Relaxed structures from a DFT study of interstitial B at the Σ3 (112)[1-10] symmetric tilt grain boundary in L12 Al3Sc

They can include metastable forms and reference structures, such as a clean host or a free molecule. Learned potentials proposed many of the starting structures, and made any amorphous part.

A slab (Al180BSc60, net moment 0.3 μB), relaxed in r2SCAN with the first 40 atoms held:
241
Lattice="11.5587 7.0782 0 -11.5587 7.0782 0 0 0 37.88" pbc="T T F"
Sc -2.837 4.815 17.928
Sc 2.929 4.818 17.918
Sc -2.837 11.892 17.928
Sc 2.929 11.896 17.918
Al -5.735 4.847 17.97
Al 0.047 4.75 18.023
Al 5.824 4.847 17.97
Al 0.047 11.828 18.023
Al -9.948 7.14 18.99
Al -1.516 7.138 18.99
Al 1.611 7.14 18.99
Al 10.043 7.139 18.99
Al -7.164 7.185 18.992
Al -4.304 7.18 18.992
Al 4.395 7.185 18.992
Al 7.255 7.18 18.992
Sc 0.047 2.251 20.009
Sc 0.047 9.329 20.009
Al -7.126 4.617 20.231
Al -4.346 4.615 20.234
Al 4.433 4.617 20.231
Al 7.213 4.615 20.234
Al -1.445 4.704 20.295
Al 1.534 4.707 20.292
Al -1.445 11.782 20.295
Al 1.534 11.785 20.292
Sc -2.911 2.212 20.728
Sc 2.998 2.212 20.741
Al -5.736 9.197 20.747
Al 5.823 9.198 20.747
Sc -2.911 9.29 20.728
Sc 2.998 9.29 20.741
Al -7.139 6.947 21.748
Al 4.42 6.946 21.748
Al -10.132 7.026 21.709
Al -1.352 7.026 21.714
Al 1.427 7.026 21.709
Al 10.207 7.026 21.714
Al -4.331 6.947 21.751
Al 7.228 6.947 21.751
Al -2.502 7.088 6.425
Al 8.827 7.043 6.519
Al 0.031 0.669 6.619
Al 6.229 6.036 6.557
Al -5.328 6.933 6.605
Al 0.151 7.671 6.553
Al -1.813 2.483 7.137
Al 1.825 2.514 7.101
Al -7.008 9.269 7.08
Al 1.721 9.653 7.106
Al -4.245 9.314 7.151
Al 7.119 9.367 7.203
Al -1.611 9.559 7.188
Al 4.433 9.662 7.167
B 5.923 3.879 7.266
Sc 0.007 4.896 7.434
Sc -0.096 12.062 7.462
Sc 3.34 4.733 7.911
Sc 2.971 11.951 8.039
Al -5.807 4.816 8.055
Sc -3.02 4.828 8.07
Sc -3.143 11.777 8.117
Al 4.417 7.383 8.649
Al 1.625 7.143 8.707
Al -10.038 7.199 8.793
Al 5.823 5.196 8.917
Al -7.134 7.221 8.911
Al -1.379 7.162 8.879
Al 10.083 7.165 8.905
Al 7.328 7.313 8.934
Al -4.242 7.238 9.033
Sc 0.027 2.461 9.626
Al 2.951 2.426 9.662
Sc 0.087 9.552 9.664
Al 2.958 9.551 9.672
Al -2.868 2.481 9.756
Al -2.813 9.481 9.767
Sc -5.711 9.633 9.784
Sc 5.826 9.608 9.834
Al -1.356 4.848 10.448
Al 1.446 4.872 10.356
Al -1.342 11.937 10.47
Al 1.456 11.958 10.471
Al -7.208 4.876 10.585
Al -4.295 4.862 10.605
Al 4.159 4.723 10.747
Al 7.467 4.741 10.802
Al 0.055 0.136 11.374
Sc -8.636 7.212 11.43
Al -5.738 7.22 11.435
Al 0.081 7.197 11.352
Sc 2.933 7.214 11.391
Al 5.824 7.173 11.382
Sc -2.81 7.179 11.461
Sc 8.738 7.205 11.481
Al -1.37 2.487 12.232
Al 1.495 2.512 12.199
Al -1.377 9.563 12.242
Al 1.489 9.564 12.219
Al -7.178 9.532 12.309
Al -4.279 9.525 12.33
Al 4.377 9.547 12.278
Al 7.271 9.547 12.295
Sc 0.046 4.851 13.039
Sc -5.736 4.846 13.082
Al -2.827 4.821 13.076
Sc 5.821 4.84 13.121
Al 2.895 4.852 13.122
Sc 0.057 11.927 13.053
Al 2.921 11.917 13.065
Al -2.799 11.916 13.153
Al -10.072 7.22 13.925
Al -7.195 7.213 13.937
Al -4.274 7.209 13.947
Al -1.38 7.211 13.933
Al 1.49 7.214 13.914
Al 4.369 7.222 13.924
Al 7.273 7.224 13.945
Al 10.179 7.217 13.943
Sc -2.839 2.479 14.835
Al 0.046 2.481 14.789
Sc 2.932 2.484 14.835
Al -5.733 9.568 14.826
Al 0.054 9.551 14.791
Sc 2.937 9.56 14.825
Al 5.824 9.572 14.813
Sc -2.834 9.553 14.853
Al -7.182 4.866 15.546
Al 1.484 11.929 15.546
Al -1.386 4.847 15.55
Al 1.462 4.846 15.556
Al -4.282 4.862 15.552
Al 4.377 4.868 15.557
Al 7.272 4.862 15.566
Al -1.365 11.92 15.571
Sc -5.734 7.215 16.411
Al 2.948 7.216 16.446
Sc 5.823 7.219 16.412
Sc 0.049 0.118 16.474
Al -8.609 7.219 16.457
Al -2.856 7.212 16.465
Sc 0.046 7.194 16.471
Al 8.702 7.216 16.46
Al 1.546 9.473 17.447
Al -1.45 2.395 17.453
Al 1.543 2.397 17.452
Al -1.449 9.471 17.458
Al -7.156 9.505 17.561
Al -4.309 9.503 17.57
Al 4.404 9.506 17.555
Al 7.25 9.504 17.573
Al -2.857 4.576 22.625
Al 2.944 4.574 22.624
Al -2.857 11.655 22.625
Al 2.944 11.652 22.624
Sc -5.739 4.563 22.656
Sc 0.046 4.616 22.652
Sc 5.819 4.563 22.657
Sc 0.046 11.694 22.652
Al -1.382 2.222 23.289
Al 1.465 2.22 23.291
Al -4.291 9.28 23.35
Al -1.382 9.3 23.289
Al 1.465 9.298 23.291
Al -7.175 9.28 23.355
Al 4.383 9.281 23.356
Al 7.269 9.28 23.35
Sc -8.63 6.974 24.237
Al -5.73 6.966 24.233
Al 0.036 6.985 24.223
Sc 2.929 6.974 24.237
Al 5.828 6.966 24.233
Al 0.036 14.063 24.223
Sc -2.843 6.971 24.262
Sc 8.715 6.971 24.262
Al -7.177 4.61 25.11
Al -4.293 4.611 25.101
Al -1.399 4.611 25.09
Al 1.488 4.612 25.101
Al 4.381 4.61 25.111
Al 7.265 4.61 25.101
Al -1.399 11.69 25.09
Al 1.488 11.691 25.1
Al -2.841 2.235 25.895
Sc 0.035 2.25 25.861
Al 2.933 2.244 25.915
Sc -5.723 9.32 25.88
Al -2.841 9.313 25.895
Sc 0.035 9.328 25.861
Al 2.933 9.321 25.914
Sc 5.836 9.32 25.879
Al -10.111 6.968 26.729
Al -7.14 6.963 26.732
Al 1.448 6.968 26.728
Al 4.419 6.963 26.731
Al -4.29 6.959 26.797
Al -1.398 6.962 26.791
Al 7.269 6.959 26.797
Al 10.16 6.962 26.792
Sc -2.843 4.563 27.541
Sc -2.843 11.641 27.541
Al -5.717 4.586 27.65
Al 0.029 4.587 27.639
Sc 2.933 4.628 27.609
Al 5.842 4.586 27.65
Al 0.029 11.666 27.64
Sc 2.933 11.705 27.607
Al 1.449 2.273 28.44
Al -7.139 9.352 28.443
Al 1.448 9.352 28.44
Al 4.42 9.353 28.442
Al -1.379 2.227 28.451
Al -4.305 9.302 28.456
Al -1.379 9.305 28.45
Al 7.253 9.303 28.455
Al -8.625 7.112 28.993
Al 2.934 7.115 28.99
Al -2.843 6.848 29.329
Al 8.715 6.848 29.33
Sc -5.774 6.954 29.367
Sc 0.089 6.953 29.363
Sc 5.785 6.954 29.366
Sc 0.089 14.031 29.364
Al -7.06 4.492 30.186
Al -4.262 4.541 30.177
Al -1.427 4.542 30.18
Al 1.364 4.491 30.178
Al 4.503 4.489 30.185
Al 7.299 4.541 30.178
Al -1.425 11.62 30.18
Al 1.367 11.571 30.178
Sc -2.841 2.107 30.911
Sc 2.938 2.116 30.924
Al 0.012 2.339 30.923
Sc -2.839 9.185 30.911
Sc 2.938 9.193 30.923
Al -5.7 9.416 30.93
Al 0.014 9.418 30.922
Al 5.857 9.418 30.927
Al -8.632 6.22 31.408
Al 2.928 6.217 31.4

A slab (Al180BSc60, net moment 0.8 μB), relaxed in r2SCAN with the first 40 atoms held:
241
Lattice="11.5587 7.0782 0 -11.5587 7.0782 0 0 0 37.88" pbc="T T F"
Sc -2.837 4.815 17.928
Sc 2.929 4.818 17.918
Sc -2.837 11.892 17.928
Sc 2.929 11.896 17.918
Al -5.735 4.847 17.97
Al 0.047 4.75 18.023
Al 5.824 4.847 17.97
Al 0.047 11.828 18.023
Al -9.948 7.14 18.99
Al -1.516 7.138 18.99
Al 1.611 7.14 18.99
Al 10.043 7.139 18.99
Al -7.164 7.185 18.992
Al -4.304 7.18 18.992
Al 4.395 7.185 18.992
Al 7.255 7.18 18.992
Sc 0.047 2.251 20.009
Sc 0.047 9.329 20.009
Al -7.126 4.617 20.231
Al -4.346 4.615 20.234
Al 4.433 4.617 20.231
Al 7.213 4.615 20.234
Al -1.445 4.704 20.295
Al 1.534 4.707 20.292
Al -1.445 11.782 20.295
Al 1.534 11.785 20.292
Sc -2.911 2.212 20.728
Sc 2.998 2.212 20.741
Al -5.736 9.197 20.747
Al 5.823 9.198 20.747
Sc -2.911 9.29 20.728
Sc 2.998 9.29 20.741
Al -7.139 6.947 21.748
Al 4.42 6.946 21.748
Al -10.132 7.026 21.709
Al -1.352 7.026 21.714
Al 1.427 7.026 21.709
Al 10.207 7.026 21.714
Al -4.331 6.947 21.751
Al 7.228 6.947 21.751
Al -2.561 7.114 6.483
Al 9 7.113 6.482
Al 0.109 0.628 6.584
Al 0.108 7.707 6.584
Al -5.498 7.11 6.699
Al 6.068 7.107 6.698
Al 1.718 2.564 7.124
Al 1.718 9.642 7.124
Al -1.657 2.513 7.182
Al -7.132 9.399 7.236
Al 4.427 9.399 7.235
Al -1.658 9.591 7.182
Al -4.277 9.435 7.282
Al 7.281 9.435 7.282
Sc -0.049 4.975 7.474
Sc -0.049 12.054 7.475
Al -5.76 4.739 7.982
Al 5.798 4.739 7.982
Sc 3.021 4.819 8.02
Sc 3.022 11.897 8.019
Sc -2.984 4.815 8.106
Sc -2.985 11.894 8.106
Al -10.012 7.201 8.794
Al 1.546 7.201 8.794
Al -7.166 7.205 8.936
Al -1.416 7.203 8.916
Al 4.394 7.205 8.935
Al 10.142 7.204 8.917
Al -4.237 7.224 9.043
Al 7.322 7.224 9.044
Sc 0.057 2.497 9.682
Al 2.95 2.455 9.707
Al 2.95 9.533 9.706
Sc 0.057 9.575 9.682
Al -2.844 2.459 9.78
Sc -5.725 9.545 9.845
Al -2.845 9.537 9.78
Sc 5.834 9.546 9.846
Al -1.358 4.869 10.49
Al 1.458 4.877 10.46
Al -1.358 11.947 10.49
Al 1.458 11.955 10.46
Al -7.194 4.841 10.57
Al -4.292 4.839 10.613
Al 4.365 4.841 10.57
Al 7.267 4.839 10.613
Al 0.062 0.139 11.379
Sc -8.629 7.206 11.429
Al 0.062 7.217 11.379
Sc 2.93 7.206 11.429
Al -5.74 7.195 11.454
Sc -2.832 7.193 11.476
Al 5.819 7.195 11.454
Sc 8.727 7.192 11.477
Al 1.485 2.496 12.232
Al 1.485 9.574 12.232
Al -1.378 2.487 12.254
Al -7.184 9.548 12.297
Al -4.283 9.547 12.312
Al 4.374 9.548 12.297
Al 7.276 9.547 12.312
Al -1.378 9.565 12.253
Sc -5.737 4.84 13.09
Al -2.827 4.825 13.088
Al 2.92 4.835 13.066
Sc 5.822 4.84 13.09
Sc 0.05 4.854 13.052
Al -2.827 11.903 13.088
Sc 0.05 11.932 13.052
Al 2.92 11.913 13.066
Al -10.071 7.217 13.929
Al -7.194 7.213 13.937
Al -1.385 7.215 13.943
Al 1.487 7.217 13.929
Al 4.364 7.213 13.937
Al 10.174 7.215 13.944
Al -4.278 7.213 13.951
Al 7.28 7.213 13.951
Sc -2.842 2.479 14.848
Al 0.047 2.481 14.799
Sc 2.936 2.484 14.834
Al -5.735 9.572 14.82
Sc -2.842 9.557 14.847
Al 0.047 9.559 14.798
Sc 2.936 9.562 14.834
Al 5.824 9.572 14.82
Al -7.185 4.869 15.548
Al 1.477 4.853 15.547
Al 4.373 4.87 15.548
Al 1.477 11.931 15.547
Al -1.383 4.849 15.555
Al -4.282 4.866 15.556
Al 7.277 4.866 15.556
Al -1.383 11.927 15.556
Sc -5.735 7.218 16.415
Sc 5.824 7.218 16.415
Sc 0.047 0.118 16.476
Al -8.611 7.218 16.454
Al -2.857 7.215 16.464
Sc 0.046 7.195 16.476
Al 2.947 7.218 16.455
Al 8.702 7.215 16.465
Al -1.449 2.395 17.455
Al 1.544 2.396 17.451
Al -1.448 9.473 17.455
Al 1.544 9.474 17.451
Al -7.156 9.507 17.56
Al -4.31 9.503 17.573
Al 4.402 9.506 17.56
Al 7.25 9.503 17.575
Al -2.857 4.579 22.624
Al 2.947 4.573 22.626
Al -2.855 11.65 22.625
Al 2.942 11.649 22.619
Sc -5.739 4.561 22.65
Sc 0.045 4.618 22.654
Sc 5.824 4.561 22.663
Sc 0.045 11.693 22.652
Al -1.387 2.225 23.287
Al 1.462 2.224 23.288
Al -1.38 9.299 23.291
Al 1.466 9.296 23.291
Al 7.27 9.279 23.347
Al -7.172 9.281 23.359
Al -4.286 9.281 23.36
Al 4.384 9.277 23.35
Sc -8.638 6.976 24.223
Al -5.731 6.968 24.227
Al 0.039 6.987 24.229
Sc 2.932 6.97 24.241
Al 5.829 6.958 24.235
Al 0.028 14.069 24.215
Sc -2.839 6.974 24.269
Sc 8.71 6.965 24.26
Al -7.181 4.602 25.09
Al -4.292 4.605 25.093
Al -1.405 4.621 25.095
Al 1.486 4.62 25.105
Al 4.382 4.601 25.117
Al 7.273 4.595 25.118
Al -1.398 11.69 25.093
Al 1.489 11.691 25.092
Al -2.846 2.238 25.894
Sc 0.023 2.263 25.856
Al 2.924 2.253 25.905
Sc -5.716 9.309 25.907
Al -2.83 9.306 25.925
Sc 0.044 9.332 25.867
Al 2.936 9.319 25.909
Sc 5.834 9.306 25.868
Al -10.13 6.976 26.703
Al -7.179 6.968 26.685
Al 1.45 6.973 26.734
Al 4.42 6.954 26.735
Al -4.296 6.958 26.78
Al -1.404 6.988 26.813
Al 7.271 6.952 26.796
Al 10.155 6.974 26.777
Al -5.724 4.544 27.605
Sc -2.863 4.591 27.558
Al 0.014 4.612 27.642
Sc 2.934 4.63 27.631
Sc -2.823 11.649 27.553
Al 0.051 11.683 27.634
Sc 2.951 11.72 27.582
Al 5.864 4.555 27.691
Al -1.397 2.255 28.446
Al 1.419 2.299 28.424
Al -7.18 9.349 28.416
Al 4.421 9.34 28.434
Al 7.252 9.285 28.44
Al 1.485 9.37 28.439
Al -4.263 9.282 28.537
Al -1.337 9.341 28.476
Al -8.691 7.129 28.967
Al 2.941 7.115 28.99
Sc -5.896 6.874 29.252
Al 8.715 6.874 29.301
Sc 0.075 14.066 29.338
Al -2.822 6.867 29.434
Sc 5.789 6.942 29.371
Sc 0.102 6.977 29.377
Al -4.307 4.488 30.132
Al -7.081 4.445 30.179
Al 1.33 4.502 30.173
Al 4.564 4.465 30.198
Al -1.448 4.56 30.199
Al 7.352 4.598 30.22
Al 1.454 11.629 30.179
Al -1.34 11.701 30.159
B -4.273 8.019 30.383
Sc -2.858 2.101 30.911
Sc 2.884 2.147 30.895
Al -0.018 2.357 30.926
Sc 2.97 9.164 30.939
Al 5.853 9.393 30.935
Al 0.135 9.474 30.908
Al -5.721 9.344 30.965
Sc -2.64 9.353 31.073
Al 2.96 6.169 31.389
Al -8.51 6.286 31.393

A slab (Al180BSc60, net moment 1.1 μB), relaxed in r2SCAN with the first 40 atoms held:
241
Lattice="11.5587 7.0782 0 -11.5587 7.0782 0 0 0 37.88" pbc="T T F"
Sc -2.837 4.815 17.928
Sc 2.929 4.818 17.918
Sc -2.837 11.892 17.928
Sc 2.929 11.896 17.918
Al -5.735 4.847 17.97
Al 0.047 4.75 18.023
Al 5.824 4.847 17.97
Al 0.047 11.828 18.023
Al -9.948 7.14 18.99
Al -1.516 7.138 18.99
Al 1.611 7.14 18.99
Al 10.043 7.139 18.99
Al -7.164 7.185 18.992
Al -4.304 7.18 18.992
Al 4.395 7.185 18.992
Al 7.255 7.18 18.992
Sc 0.047 2.251 20.009
Sc 0.047 9.329 20.009
Al -7.126 4.617 20.231
Al -4.346 4.615 20.234
Al 4.433 4.617 20.231
Al 7.213 4.615 20.234
Al -1.445 4.704 20.295
Al 1.534 4.707 20.292
Al -1.445 11.782 20.295
Al 1.534 11.785 20.292
Sc -2.911 2.212 20.728
Sc 2.998 2.212 20.741
Al -5.736 9.197 20.747
Al 5.823 9.198 20.747
Sc -2.911 9.29 20.728
Sc 2.998 9.29 20.741
Al -7.139 6.947 21.748
Al 4.42 6.946 21.748
Al -10.132 7.026 21.709
Al -1.352 7.026 21.714
Al 1.427 7.026 21.709
Al 10.207 7.026 21.714
Al -4.331 6.947 21.751
Al 7.228 6.947 21.751
Al -2.234 6.969 6.412
Al -4.838 6.551 6.537
Al 8.992 7.121 6.484
Al 0.109 0.64 6.58
Al 0.263 7.656 6.584
Al 6.046 7.162 6.674
Al 1.721 9.66 7.085
Al -1.645 2.519 7.184
Al 1.701 2.59 7.164
Al 4.423 9.376 7.242
Al -1.634 9.538 7.165
Al -7.18 9.649 7.247
Al -4.266 9.61 7.234
Al 7.308 9.404 7.327
Sc -0.031 12.054 7.454
Sc -0.035 4.958 7.564
B -5.723 8.169 7.588
Al -5.783 4.592 7.948
Al 5.815 4.846 8.013
Sc 3.007 11.851 8.041
Sc -2.989 4.808 8.118
Sc 3.012 4.858 8.058
Sc -2.945 11.894 8.115
Al -9.984 7.21 8.755
Al -7.171 7.179 8.805
Al -1.412 7.212 8.923
Al 1.546 7.198 8.857
Al 10.152 7.207 8.915
Al 4.41 7.201 8.953
Al 7.329 7.204 9.036
Al -4.264 7.253 8.982
Sc 0.047 2.496 9.705
Al 2.935 2.489 9.725
Al 2.958 9.515 9.713
Sc 0.073 9.585 9.675
Al -2.835 2.45 9.8
Sc -5.736 9.564 9.827
Al -2.824 9.554 9.773
Sc 5.849 9.514 9.859
Al -1.369 4.872 10.508
Al 1.456 4.88 10.489
Al -1.345 11.947 10.495
Al 1.476 11.959 10.468
Al -7.167 4.833 10.557
Al -4.308 4.827 10.608
Al 7.272 4.845 10.618
Al 4.373 4.856 10.596
Al 0.08 0.14 11.389
Sc -8.6 7.215 11.387
Al -5.744 7.194 11.429
Sc -2.853 7.199 11.447
Al 0.056 7.222 11.394
Sc 2.929 7.208 11.444
Al 5.828 7.188 11.469
Sc 8.742 7.189 11.481
Al 1.491 2.489 12.239
Al -1.377 9.561 12.246
Al 1.489 9.574 12.237
Al -1.376 2.483 12.267
Al -4.283 9.549 12.305
Al 4.378 9.546 12.304
Al 7.285 9.544 12.32
Al -7.178 9.554 12.3
Sc -5.735 4.838 13.085
Al -2.829 4.828 13.084
Al 2.927 4.837 13.079
Sc 5.831 4.838 13.095
Sc 0.052 4.851 13.057
Al -2.82 11.901 13.091
Sc 0.056 11.93 13.05
Al 2.926 11.918 13.056
Al -10.06 7.217 13.923
Al -7.193 7.217 13.924
Al -4.28 7.214 13.938
Al -1.39 7.215 13.937
Al 1.485 7.218 13.937
Al 4.367 7.214 13.946
Al 10.183 7.213 13.948
Al 7.288 7.212 13.958
Al 0.05 2.477 14.803
Sc 2.937 2.486 14.836
Al -5.733 9.57 14.818
Sc -2.84 9.557 14.842
Al 0.048 9.557 14.798
Sc 2.936 9.563 14.838
Al 5.826 9.571 14.821
Sc -2.838 2.478 14.852
Al -7.185 4.872 15.545
Al 1.482 11.933 15.544
Al -4.281 4.867 15.553
Al -1.385 4.851 15.554
Al 1.478 4.853 15.55
Al 4.377 4.869 15.552
Al 7.278 4.865 15.558
Al -1.379 11.927 15.555
Sc -5.734 7.217 16.408
Sc 5.826 7.218 16.419
Sc 0.05 0.116 16.48
Al -8.608 7.219 16.452
Al -2.857 7.215 16.46
Sc 0.045 7.196 16.477
Al 2.948 7.219 16.458
Al 8.705 7.214 16.467
Al -1.448 2.394 17.457
Al 1.545 2.395 17.45
Al -1.45 9.472 17.454
Al 1.545 9.473 17.452
Al -7.154 9.506 17.556
Al -4.309 9.502 17.567
Al 4.404 9.507 17.561
Al 7.251 9.504 17.576
Al -2.857 4.576 22.625
Al 2.944 4.574 22.623
Al -2.857 11.654 22.625
Al 2.944 11.652 22.623
Sc -5.739 4.563 22.656
Sc 0.046 4.615 22.652
Sc 5.82 4.563 22.656
Sc 0.046 11.694 22.651
Al -1.382 2.222 23.289
Al 1.465 2.219 23.291
Al -4.29 9.28 23.35
Al -1.382 9.3 23.289
Al 1.465 9.298 23.291
Al 7.268 9.28 23.35
Al -7.175 9.28 23.356
Al 4.384 9.28 23.356
Sc -8.63 6.974 24.237
Al -5.73 6.965 24.233
Al 0.036 6.984 24.223
Sc 2.929 6.974 24.236
Al 5.829 6.965 24.233
Al 0.036 14.062 24.223
Sc -2.843 6.971 24.262
Sc 8.715 6.971 24.261
Al -7.177 4.61 25.11
Al -4.294 4.61 25.101
Al -1.399 4.611 25.089
Al 1.488 4.612 25.101
Al 4.381 4.61 25.11
Al 7.265 4.61 25.101
Al -1.399 11.689 25.089
Al 1.488 11.69 25.1
Al -2.841 2.234 25.895
Sc 0.035 2.249 25.861
Al 2.933 2.243 25.914
Sc -5.723 9.32 25.879
Al -2.841 9.313 25.895
Sc 0.035 9.327 25.861
Al 2.933 9.321 25.914
Sc 5.836 9.32 25.879
Al -10.111 6.968 26.728
Al -7.14 6.963 26.731
Al 1.448 6.968 26.728
Al 4.419 6.963 26.731
Al -4.29 6.959 26.797
Al -1.398 6.962 26.791
Al 7.269 6.959 26.797
Al 10.16 6.962 26.791
Sc -2.843 4.563 27.541
Sc -2.843 11.641 27.541
Al -5.717 4.586 27.65
Al 0.029 4.587 27.639
Sc 2.933 4.627 27.608
Al 5.842 4.586 27.649
Al 0.029 11.665 27.639
Sc 2.933 11.705 27.608
Al -1.379 2.226 28.45
Al 1.449 2.273 28.44
Al -1.379 9.305 28.45
Al -7.139 9.352 28.442
Al 1.449 9.351 28.44
Al 4.42 9.352 28.442
Al -4.305 9.302 28.455
Al 7.253 9.302 28.455
Al -8.625 7.113 28.991
Al 2.934 7.114 28.991
Al -2.844 6.848 29.329
Al 8.715 6.848 29.329
Sc -5.774 6.953 29.366
Sc 0.089 6.952 29.363
Sc 5.785 6.954 29.366
Sc 0.089 14.03 29.363
Al -7.058 4.49 30.185
Al -4.261 4.541 30.177
Al -1.426 4.542 30.179
Al 1.365 4.492 30.178
Al 4.502 4.49 30.185
Al 7.298 4.541 30.177
Al -1.426 11.62 30.179
Al 1.366 11.57 30.178
Sc -2.84 2.107 30.911
Sc 2.938 2.116 30.923
Al 0.013 2.339 30.922
Sc -2.84 9.185 30.91
Sc 2.938 9.194 30.923
Al -5.7 9.417 30.928
Al 0.013 9.417 30.922
Al 5.858 9.417 30.928
Al -8.632 6.219 31.404
Al 2.927 6.218 31.403
